Relaxed surfaces of MgH2 (P42/mnm)

Miller indices refer to the conventional cell with roughly a = 4.5 Å, c = 3.0 Å. A slab's termination, or an adsorbate's site, needn't be the most stable one. Unless it was free, the lattice is the bulk crystal's, which may come from another functional.

A (110) slab (20 H and 10 Mg atoms), relaxed in r2SCAN:
30
Lattice="2.997 0 0 0 6.342 0 0 0 29.4814" pbc="T T F"
H 0 0 7.078
Mg 1.498 0 8.175
H 1.498 1.982 8.283
H 1.498 4.36 8.283
Mg 0 3.171 8.534
H 0 0 9.579
H 0 3.171 10.383
Mg 0 0 11.502
H 1.498 1.25 11.567
Mg 1.498 3.171 11.636
H 1.498 5.092 11.567
H 0 3.171 12.828
H 0 0 13.483
Mg 1.498 0 14.741
H 1.498 1.938 14.741
Mg 0 3.171 14.741
H 1.498 4.404 14.741
H 0 0 15.998
H 0 3.171 16.653
Mg 1.498 3.171 17.845
H 1.498 1.25 17.915
H 1.498 5.092 17.915
Mg 0 0 17.98
H 0 3.171 19.098
H 0 0 19.902
Mg 0 3.171 20.947
H 1.498 1.982 21.198
H 1.498 4.36 21.198
Mg 1.498 0 21.307
H 0 0 22.403

A (100) slab (12 H and 6 Mg atoms), relaxed in r2SCAN:
18
Lattice="2.997 0 0 0 4.4845 0 0 0 27.283" pbc="T T F"
H 1.498 3.79 7.044
Mg 0 4.357 8.012
H 1.498 0.954 8.841
H 0 3.134 9.441
Mg 1.498 2.209 10.28
H 0 1.336 11.147
H 1.498 3.575 11.653
Mg 0 4.456 12.52
H 1.498 0.856 13.389
H 0 3.098 13.894
Mg 1.498 2.214 14.763
H 0 1.333 15.63
H 1.498 3.578 16.136
Mg 0 4.451 17.003
H 1.498 0.892 17.842
H 0 3.196 18.442
Mg 1.498 2.115 19.271
H 0 1.548 20.239

A (101) slab (20 H and 10 Mg atoms), relaxed in r2SCAN:
30
Lattice="4.4845 0 0 0 5.3937 0 0 0 25.8054" pbc="T T F"
H 3.61 0.082 7.144
H 3.117 2.779 7.144
Mg 4.302 1.58 7.96
Mg 2.425 4.276 7.96
H 1.394 0.547 8.608
H 0.848 3.244 8.608
H 3.607 1.765 9.715
H 3.12 4.462 9.715
Mg 2.207 0.638 10.405
Mg 0.035 3.335 10.405
H 1.379 2.208 11.166
H 0.863 4.905 11.166
H 3.094 0.722 12.149
H 3.633 3.419 12.149
Mg 2.242 2.299 12.903
Mg 0 4.996 12.903
H 0.851 1.178 13.656
H 1.391 3.875 13.656
H 3.106 2.39 14.64
H 3.621 5.087 14.64
Mg 4.45 1.262 15.4
Mg 2.277 3.959 15.4
H 1.364 0.136 16.091
H 0.878 2.833 16.091
H 3.636 1.354 17.198
H 3.091 4.051 17.198
Mg 2.06 0.321 17.845
Mg 0.182 3.018 17.845
H 1.368 1.819 18.661
H 0.875 4.515 18.661

A (210) slab (24 H and 12 Mg atoms), relaxed in r2SCAN with the first 16 atoms held:
36
Lattice="2.997 0 0 0 10.0276 0 0 0 26.9172" pbc="T T F"
H 1.498 2.836 11.171
H 0 7.411 11.39
Mg 0 4.011 11.563
H 0 0.611 11.735
H 1.498 5.186 11.954
Mg 1.498 7.019 12.566
H 1.498 8.852 13.177
H 0 3.4 13.396
Mg 0 0 13.568
H 0 6.628 13.741
H 1.498 1.175 13.96
Mg 1.498 3.008 14.571
H 1.498 4.841 15.182
H 0 9.417 15.401
Mg 0 6.017 15.574
H 0 2.617 15.746
H 1.498 0.893 6.993
H 0 5.46 7.364
Mg 0 1.882 7.583
H 1.498 3.155 7.873
Mg 1.498 5.025 8.374
H 1.498 6.958 9.041
H 0 1.369 9.403
Mg 0 7.955 9.616
H 0 4.677 9.748
H 1.498 9.217 9.855
Mg 1.498 1.021 10.564
H 1.498 7.15 15.944
Mg 1.498 8.924 16.687
H 1.498 0.825 17.327
H 0 5.324 17.379
Mg 0 1.985 17.477
H 0 8.601 17.78
H 1.498 3.068 18.19
Mg 1.498 4.964 18.68
H 0 4.995 19.79
